Relaxed structures: amorphous Ge5Te62Se33

A learned potential made each cell by melting and quenching, and DFT then relaxed it at 0 K.

A cell of the glass, with its volume free (5 Ge, 33 Se and 62 Te atoms), relaxed in r2SCAN+rVV10:
100
Lattice="14.9931 0 0 0 14.9931 0 0 0 14.9931" pbc="T T T"
Se 13.837 0.285 0.043
Se 7.611 13.51 0.182
Ge 11.528 14.876 0.285
Te 5.258 1.5 0.383
Te 2.504 3.214 0.382
Te 11.652 3.632 0.417
Se 2.563 7.403 0.399
Te 9.397 7.866 0.426
Te 12.572 7.598 0.521
Se 0.232 4.514 0.661
Se 6.854 8.413 0.802
Se 11.12 12.531 0.829
Te 8.78 4.433 0.94
Se 14.723 11.618 0.879
Te 8.139 1.666 1.179
Se 3.517 8.975 1.891
Se 6.243 4.985 2.029
Se 10.726 1.242 2.079
Se 1.585 0.209 2.293
Te 0.87 6.267 2.41
Te 4.295 13.498 2.385
Te 6.823 12.085 2.472
Se 9.761 9.342 2.659
Te 11.849 5.366 2.771
Ge 6.55 7.267 2.851
Te 2.888 4.108 3.515
Te 2.485 11.783 3.606
Se 4.409 7.814 3.74
Te 12.1 8.62 3.771
Te 4.779 1.883 3.909
Ge 6.585 3.731 4.111
Te 12.859 11.397 4.33
Te 9.945 13.216 4.267
Te 14.125 4.87 4.366
Te 12.966 14.58 4.422
Se 8.909 3.497 4.531
Te 7.673 14.773 4.516
Te 0.776 0.538 4.589
Te 8.523 7.698 4.563
Se 6.442 10.823 4.954
Se 1.86 7.684 5.772
Te 1.986 13.229 5.834
Se 5.583 4.97 5.894
Te 1.96 5.134 6.091
Te 14.158 7.908 6.158
Te 8.525 1.732 6.355
Te 5.607 12.554 6.524
Te 9.726 11.754 6.712
Se 7.366 6.228 6.763
Te 13.962 10.605 6.812
Te 12.326 0.73 6.924
Se 11.64 5.135 6.983
Se 2.638 1.885 7.118
Te 5.467 8.465 7.128
Te 11.247 7.596 7.332
Se 7.946 13.041 7.848
Te 3.789 10.686 7.941
Te 14.39 14.444 8.287
Te 4.852 2.13 8.379
Te 9.38 4.486 8.636
Te 4.347 6.621 8.95
Te 0.837 1.717 9.043
Te 2.111 8.231 9.128
Te 8.048 9.134 9.249
Se 5.22 14.769 9.217
Te 13.518 5.009 9.359
Te 11.351 2.621 9.701
Te 12.207 7.807 9.934
Te 10.542 10.193 9.903
Te 8.972 0.977 10.046
Se 10.414 13.781 9.992
Se 7.406 3.576 10.2
Se 2.145 4.478 10.207
Se 14.821 10.423 10.433
Te 1.624 12.33 10.478
Se 13.488 1.209 11.123
Se 7.433 12.511 11.304
Te 5.162 11.287 11.495
Se 3.687 3.401 11.641
Se 2.7 8.452 11.64
Te 4.063 14.685 11.613
Te 6.967 8.5 11.707
Te 0.019 5.048 11.776
Se 12.723 12.552 12.317
Ge 10.582 13.526 12.315
Te 9.008 6.631 12.391
Te 0.261 8.87 12.425
Te 0.603 14.019 12.416
Te 7.883 4.13 12.73
Te 6.219 1.015 12.816
Te 14.03 2.371 13.283
Se 10.265 0.604 13.382
Te 12.257 5.693 13.431
Se 12.263 9.429 13.549
Te 8.639 11.908 13.504
Te 3.687 5.05 13.641
Te 4.999 10.74 14.142
Te 2.645 13.845 14.386
Ge 12.876 11.544 14.487
Te 2.078 11.116 14.575

A cell of the glass, with its volume free (5 Ge, 33 Se and 62 Te atoms), relaxed in r2SCAN+rVV10:
100
Lattice="15.0985 0 0 0 15.0985 0 0 0 15.0985" pbc="T T T"
Te 7.809 3.638 0.322
Se 10.849 5.767 0.464
Se 11.384 9.49 0.47
Te 0.257 11.056 0.467
Te 9.851 11.558 0.503
Ge 6.028 6.871 0.822
Se 9.004 0.062 1.03
Ge 9.864 7.785 1.183
Te 3.712 2.683 1.309
Se 4.115 8.222 1.346
Te 2.893 11.753 1.269
Te 14.138 3.082 1.491
Te 15.049 0.439 1.673
Te 13.166 6.271 1.703
Te 9.633 2.387 1.989
Se 5.57 0.919 2.158
Te 5.792 12.344 2.45
Se 6.65 5.423 2.587
Te 7.771 10.072 2.861
Te 14.68 10.128 2.99
Te 1.991 0.935 3.543
Se 9.468 7.864 3.468
Te 4.113 4.913 3.553
Se 11.484 14.066 3.592
Se 0.205 6.682 3.697
Te 3.844 7.7 3.839
Te 2.107 10.746 4.022
Te 12.486 1.267 4.054
Se 12.506 5.563 4.132
Te 6.409 2.08 4.221
Te 10.011 4.806 4.162
Te 1.127 4.448 4.418
Te 8.759 11.482 4.979
Se 0.552 14.527 5.16
Se 4.785 11.232 5.293
Te 12.655 12.536 5.331
Te 4.375 13.92 5.448
Te 10.518 2.425 5.705
Te 4.137 1.902 5.894
Se 11.714 8.958 5.94
Te 6.87 7.304 6.475
Te 1.201 9.624 6.604
Se 7.607 4.799 6.65
Se 2.139 13.741 6.723
Te 8.131 14.869 6.704
Te 6.816 10.559 6.8
Te 1.969 4.971 7.051
Se 10.803 7.18 7.154
Se 3.023 8.033 7.241
Te 12.784 4.249 7.336
Se 11.904 13.794 7.419
Te 14.118 1.77 7.467
Te 13.2 10.001 7.742
Te 9.775 12.638 8.21
Te 5.922 14.094 8.174
Te 6.034 3.691 8.347
Te 8.76 8.223 8.289
Te 14.72 5.89 8.499
Te 2.818 2.192 8.86
Te 4.599 9.392 9.021
Te 8.483 1.81 9.06
Se 3.553 11.661 9.23
Se 14.933 12.54 9.332
Te 11.231 10.561 9.647
Te 0.13 1.941 9.97
Se 0.736 9.028 10.222
Te 10.748 0.545 10.366
Te 9.906 5.296 10.46
Te 12.46 6.905 10.457
Ge 1.496 11.264 10.454
Te 3.172 15.011 10.491
Se 3.832 5.853 10.654
Te 7.394 14.096 10.689
Te 12.436 2.709 10.867
Te 7.347 3.794 10.894
Te 13.274 12.313 11.317
Se 6.998 7.975 11.412
Se 1.698 5.638 11.714
Te 7.177 11.476 11.678
Te 5.158 0.274 12.343
Ge 1.374 7.946 12.252
Ge 5.007 7.019 12.353
Te 8.978 6.848 12.593
Te 13.661 5.884 12.731
Se 14.851 13.929 12.732
Te 1.825 12.324 12.853
Te 3.527 9.037 13.16
Se 1.387 2.168 13.383
Se 12.836 2.565 13.391
Se 9.224 2.858 13.381
Se 5.415 11.658 13.502
Se 10.924 12.582 13.464
Te 9.512 0.265 13.564
Se 14.665 8.013 13.808
Te 12.345 15.015 13.859
Se 5.306 5.449 14.105
Te 3.099 0.52 14.519
Te 1.174 4.087 15.021
Se 7.779 8.321 15.094
Te 6.43 13.472 15.063

A cell of the glass, with its volume free (5 Ge, 33 Se and 62 Te atoms), relaxed in r2SCAN+rVV10:
100
Lattice="15.0256 0 0 0 15.0256 0 0 0 15.0256" pbc="T T T"
Se 12.467 12.727 0.074
Te 2.318 13.461 0.179
Te 6.815 4.987 0.329
Te 11.267 5.464 0.382
Te 11.213 9.098 0.558
Te 7.55 10.18 0.635
Te 1.054 1.839 0.697
Te 4.233 1.976 1.313
Te 7.11 2.058 1.324
Se 4.28 12.285 1.337
Se 10.363 0.891 1.391
Te 12.437 2.401 1.558
Se 8.556 6.18 1.59
Te 0.268 4.34 1.677
Te 8.406 12.547 1.852
Te 14.201 0.267 2.09
Te 4.513 5.488 2.065
Se 5.064 7.973 2.194
Te 12.485 10.974 2.152
Se 11.667 7.16 2.322
Se 0.241 8.13 2.54
Te 2.086 9.847 2.728
Te 0.771 12.339 2.799
Te 4.876 13.862 3.292
Te 10.404 14.617 3.657
Se 9.446 3.707 4
Te 9.38 9.76 4.111
Te 4.972 10.711 4.532
Te 11.808 4.933 4.586
Te 7.577 11.861 4.635
Te 2.35 13.75 4.736
Te 5.51 2.564 4.829
Se 12.313 9.183 4.752
Te 14.443 7.735 4.953
Te 1.433 4.534 5.062
Te 6.809 6.919 5.125
Te 13.204 2.656 5.178
Te 9.487 1.645 5.431
Se 2.855 6.553 5.497
Se 13.39 11.991 5.598
Se 8.936 8.015 5.947
Te 2.898 2.303 6.157
Se 5.267 8.736 6.202
Te 14.537 14.209 6.249
Te 6.228 0.287 6.293
Se 9.75 13.405 6.282
Ge 11.591 12.257 7.171
Se 3.963 14.74 7.229
Te 1.994 10.006 7.55
Te 6.859 4.617 7.601
Te 10.309 3.965 7.815
Se 11.173 9.972 7.786
Te 7.033 10.905 7.853
Te 13.223 2.812 7.967
Se 14.607 6.618 8.027
Te 1.974 7.186 8.004
Se 0.829 13.362 8.282
Se 5.034 6.236 8.396
Te 11.318 6.478 8.406
Te 0.877 1.851 8.528
Se 7.772 13.204 8.748
Te 2.691 3.901 9.03
Se 11.954 13.73 9.044
Te 4.399 11.424 9.317
Te 6.152 2.68 9.656
Se 8.399 1.418 9.938
Te 8.076 9.045 9.932
Ge 14.051 13.022 9.852
Se 10.246 10.379 9.96
Ge 1.167 10.313 10.053
Se 13.868 10.668 10.128
Te 5.982 13.414 10.643
Te 10.091 3.2 10.754
Se 2.317 12.148 10.974
Se 14.189 4.114 11.084
Te 11.722 6.294 11.113
Te 5.264 6.711 11.065
Te 7.634 5.15 11.16
Se 1.512 8.246 11.178
Te 1.616 4.59 11.603
Se 14.658 14.143 11.851
Te 9.286 7.323 12.157
Te 12.376 0.209 12.417
Te 3.046 1.503 12.354
Te 13.274 2.735 13.242
Te 7.044 11.574 13.167
Te 13.141 9.09 13.316
Te 11.001 11.66 13.306
Ge 1.87 9.128 13.372
Te 4.367 14.435 13.454
Te 9.973 2.485 13.61
Se 3.974 10.231 13.693
Te 8.897 13.527 13.698
Se 7.436 1.69 13.839
Se 6.218 7.266 13.784
Te 0.046 10.801 14.196
Se 3.609 3.314 14.263
Te 14.001 5.659 14.624
Se 2.314 7.104 14.58
Ge 4.383 8.223 14.919

A cell of the glass, with its volume free (5 Ge, 33 Se and 62 Te atoms), relaxed in r2SCAN+rVV10:
100
Lattice="15.1153 0 0 0 15.1153 0 0 0 15.1153" pbc="T T T"
Te 3.385 1.771 0.094
Te 11.349 1.92 0.697
Se 12.175 10.303 0.921
Se 10.996 6.219 1.462
Te 1.036 8.931 1.519
Te 8.688 1.592 1.559
Ge 8.78 7.162 1.652
Se 7.015 5.483 1.776
Se 5.632 8.956 1.801
Se 7.508 12.348 2.012
Se 0.723 6.507 2.417
Te 3.332 3.454 2.502
Se 14.208 14.604 2.511
Se 3.539 12.189 2.668
Se 12.581 3.07 2.925
Ge 5.648 11.108 2.872
Te 11.605 13.835 2.928
Te 4.338 14.658 2.939
Se 5.497 2.469 3.372
Se 11.905 6.817 3.556
Se 8.799 8.111 3.835
Se 1.768 1.979 3.957
Ge 6.419 8.26 3.959
Te 8.912 12.789 4.136
Te 8.757 1.729 4.262
Ge 11.481 4.573 4.347
Te 14.473 10.812 4.394
Te 0.272 13.449 4.402
Te 8.849 4.517 4.484
Te 11.565 11.253 4.58
Ge 1.104 7.022 4.716
Te 0.056 3.648 4.806
Se 5.318 6.323 4.758
Se 2.648 8.815 5.001
Se 5.926 10.312 5.12
Te 11.904 0.404 5.151
Se 14.059 7.822 5.517
Te 4.732 14.279 5.678
Se 1.673 5.195 6.118
Te 5.227 1.908 6.299
Se 12.258 4.178 6.569
Se 11.249 9.34 6.579
Te 13.5 13.987 6.638
Te 4.176 7.663 6.707
Se 1.729 11.27 7.05
Te 8.862 9.896 7.153
Te 8.126 14.292 7.171
Te 2.145 0.335 7.297
Te 10.237 5.811 7.298
Se 7.883 7.64 7.52
Te 6.482 4.48 7.857
Te 14.693 8.626 7.88
Te 10.419 13.069 8.132
Se 0.368 1.748 8.619
Te 8.846 3.296 8.636
Te 1.227 13.181 8.692
Se 4.996 0.797 8.753
Te 2.973 9.801 8.84
Te 5.179 11.513 8.88
Se 13.652 6.724 9.229
Te 11.476 1.164 9.283
Te 2.871 4.547 9.376
Se 11.351 7.079 9.368
Te 7.494 0.695 9.476
Te 8.923 11.111 9.831
Te 13.144 11.813 9.861
Te 12.972 3.159 10.342
Te 5.808 5.466 10.5
Te 1.647 2.439 10.72
Te 1.913 6.646 10.947
Te 8.38 6.49 11.089
Te 11.851 14.102 11.171
Te 4.464 8.1 11.278
Te 11.535 10.105 11.299
Te 7.228 9.176 11.392
Se 5.343 11.364 11.394
Te 5.533 2.443 11.763
Se 0.82 14.603 11.814
Te 11.313 4.244 12.291
Te 1.492 11.998 12.503
Te 4.171 0.047 12.636
Se 13.803 9.313 12.568
Se 1.985 9.158 12.713
Te 13.768 0.174 12.886
Se 14.946 5.515 12.917
Te 7.688 12.6 12.914
Te 10.119 0.773 13.384
Te 10.189 7.349 13.446
Se 1.745 4.271 13.634
Te 6.914 3.249 13.95
Te 13.148 4.25 14.426
Te 5.836 14.02 14.484
Te 12.849 8.208 14.591
Te 9.806 13.387 14.553
Te 13.039 12.263 14.664
Te 5.542 5.564 14.824
Se 8.575 8.665 14.921
Te 3.198 8.762 14.927
Te 0.602 2.342 14.964
Te 0.718 12.343 15.088

A cell of the glass, with its volume free (5 Ge, 33 Se and 62 Te atoms), relaxed in r2SCAN+rVV10:
100
Lattice="15.0731 0 0 0 15.0731 0 0 0 15.0731" pbc="T T T"
Te 9.185 3.765 0.132
Se 3.338 0.722 0.736
Te 12.701 9.203 0.704
Se 4.254 12.427 0.691
Te 11.733 6.623 0.807
Se 1.073 10.215 0.751
Te 0.019 5.438 0.946
Te 8.862 7.397 0.989
Ge 3.443 10.204 1.012
Te 2.02 2.995 1.079
Te 8.156 13.403 1.222
Te 14.681 1.593 1.322
Te 0.589 12.618 1.429
Te 5.874 4.298 1.662
Te 12.297 14.408 2.068
Te 9.221 9.893 2.255
Te 4.184 6.451 2.552
Te 10.04 3.173 2.821
Se 0.453 6.928 3.01
Te 9.977 0.429 3.084
Se 4.112 9.289 3.124
Te 13.619 3.101 3.425
Te 5.246 0.614 3.54
Te 12.927 7.517 3.722
Te 7.393 12.064 3.845
Te 2.628 14.837 4.102
Te 3.226 11.761 4.225
Te 6.625 3.725 4.276
Se 9.117 6.342 4.418
Te 13.889 14.336 4.373
Te 10.133 8.692 4.707
Se 13.704 11.824 4.691
Te 0.637 3.534 5.155
Te 1.192 8.856 5.264
Te 6.882 14.388 5.286
Se 6.644 9.252 5.405
Te 6.73 6.745 5.569
Te 11.306 11.73 5.566
Se 13.854 8.526 5.999
Se 9.568 2.215 6.092
Te 4.426 3.798 6.08
Te 2.603 6.581 6.063
Se 11.762 1.593 6.628
Se 2.511 15.032 6.602
Te 3.72 11.313 6.855
Te 0.355 1.598 7.104
Te 8.826 4.311 7.323
Se 13.447 5.601 7.295
Te 5.434 1.712 7.63
Te 7.629 10.546 7.603
Se 10.84 8.45 7.724
Te 1.039 11.262 7.863
Se 9.178 14.129 7.894
Te 11.978 11.233 8.222
Te 4.197 7.378 8.363
Ge 11.265 0.089 8.46
Se 13.095 13.63 8.48
Te 13.523 3.535 8.821
Ge 12.323 6.993 8.915
Te 2.528 3.315 9.015
Te 1.44 7.945 9.114
Te 8.248 8.477 9.237
Te 7.257 3.161 9.259
Te 5.492 13.698 9.297
Te 9.214 12.549 9.907
Se 0.403 4.269 10.241
Se 10.77 5.677 10.184
Se 13.799 8.236 10.25
Te 1.469 12.255 10.265
Te 3.553 0.224 10.593
Se 4.156 10.5 10.589
Te 10.724 1.379 10.669
Te 3.911 5.044 10.675
Te 5.787 8.405 10.891
Te 2.095 9.232 11.443
Te 7.269 13.786 11.466
Te 13.099 0.523 11.794
Te 11.487 9.649 11.76
Se 12.466 13.145 11.99
Se 1.514 1.638 12.388
Te 6.441 2.179 12.378
Te 8.155 4.349 12.361
Te 11.539 6.034 12.616
Se 3.763 13.675 12.632
Te 3.64 3.461 13.1
Se 12.89 4.015 13.264
Se 13.524 9.459 13.417
Te 9.666 10.603 13.623
Se 8.284 8.185 13.75
Se 5.257 5.519 13.863
Se 9.005 14.812 13.947
Ge 2.233 15.018 13.856
Te 11.102 2.167 14.033
Se 11.189 13.063 13.977
Se 1.341 6.864 14.343
Se 4.428 8.946 14.341
Se 0.223 13.769 14.26
Se 6.842 0.904 14.512
Te 6.567 11.652 14.873
Ge 3.648 6.816 15.046

A cell of the glass, with its volume free (5 Ge, 33 Se and 62 Te atoms), relaxed in r2SCAN+rVV10:
100
Lattice="14.9689 0 0 0 14.9689 0 0 0 14.9689" pbc="T T T"
Se 5.221 8.156 0.163
Te 5.997 4.178 0.263
Se 10.48 11.905 0.638
Te 12.68 6.77 0.787
Te 3.12 6.412 0.935
Se 10.419 8.024 1.036
Te 5.837 11.871 1.047
Te 14.472 8.906 1.086
Se 10.328 1.457 1.186
Te 13.553 13.599 1.166
Te 2.675 13.725 1.153
Se 0.541 0.326 1.28
Te 0.889 4.54 1.448
Se 8.768 4.975 1.408
Se 2.654 2.643 1.612
Te 7.006 8.811 2.037
Te 0.885 11.704 2.012
Ge 10.919 10.12 2.125
Te 6.285 1.953 2.427
Ge 8.818 2.851 2.404
Te 7.843 13.025 2.552
Te 3.051 9.994 3.027
Se 13.102 10.061 3.051
Te 7.302 6.479 3.486
Se 12.207 4.768 3.58
Te 13.27 0.327 3.704
Se 9.33 10.203 3.956
Se 11.069 13.844 3.996
Te 0.7 6.677 4.076
Te 6.545 14.738 4.298
Se 4.123 11.769 4.479
Se 9.206 2.551 4.755
Se 10.387 8.248 4.936
Te 2.795 14.741 4.865
Te 5.408 4.039 4.958
Se 5.732 8.007 5.114
Te 1.06 9.259 5.196
Ge 11.38 3.359 5.303
Se 1.736 3.761 5.379
Te 13.235 6.355 5.414
Te 0.346 13.631 5.369
Se 12.95 1.708 5.986
Se 12.781 11.722 6.019
Se 10.098 14.345 6.044
Se 5.175 2.2 6.607
Te 2.441 1.846 6.773
Te 8.469 4.939 6.899
Te 2.65 11.871 6.899
Te 6.765 12.605 6.886
Te 5.353 6.305 6.956
Se 10.499 8.817 7.171
Se 11.008 4.66 7.304
Se 14.509 8.429 7.421
Se 3.415 9.462 7.524
Ge 12.654 9.861 7.481
Ge 11.648 13.258 7.522
Te 2.28 5.77 7.721
Te 14.776 4.422 7.968
Se 7.022 10.504 8.294
Te 7.923 1.832 8.382
Se 8.136 14.104 8.504
Te 13.322 14.896 8.797
Te 8.08 6.892 8.895
Se 10.426 11.968 9.102
Se 1.385 11.777 9.379
Se 4.562 14.283 9.384
Se 10.162 1.804 9.482
Te 4.863 9.996 9.559
Se 12.391 10.722 9.698
Se 13.692 5.883 9.783
Te 1.982 14.16 9.811
Se 10.5 6.865 9.868
Te 4.892 3.934 10.072
Te 2.337 7.233 10.077
Te 0.423 2.42 10.407
Te 12.773 3.834 11.136
Te 7.498 4.623 11.142
Te 13.076 13.706 11.297
Te 5.496 0.672 11.368
Te 3.081 5.126 11.741
Te 7.144 9.069 11.814
Te 9.506 0.666 11.938
Te 14.115 8.818 11.93
Te 10.465 5.594 12.085
Te 10.398 9.56 12.182
Te 8.615 12.444 12.171
Te 0.868 11.524 12.645
Te 12.356 0.906 12.856
Te 2.314 13.864 12.938
Te 0.42 1.743 13.18
Te 6.473 6.697 13.221
Te 6.131 13.497 13.155
Te 7.613 2.65 13.269
Te 2.94 9.848 13.552
Te 12.606 10.544 13.594
Te 14.201 4.268 13.826
Te 1.177 7.639 13.763
Te 8.518 10.329 14.107
Te 3.832 2.506 14.325
Te 8.57 0.083 14.827
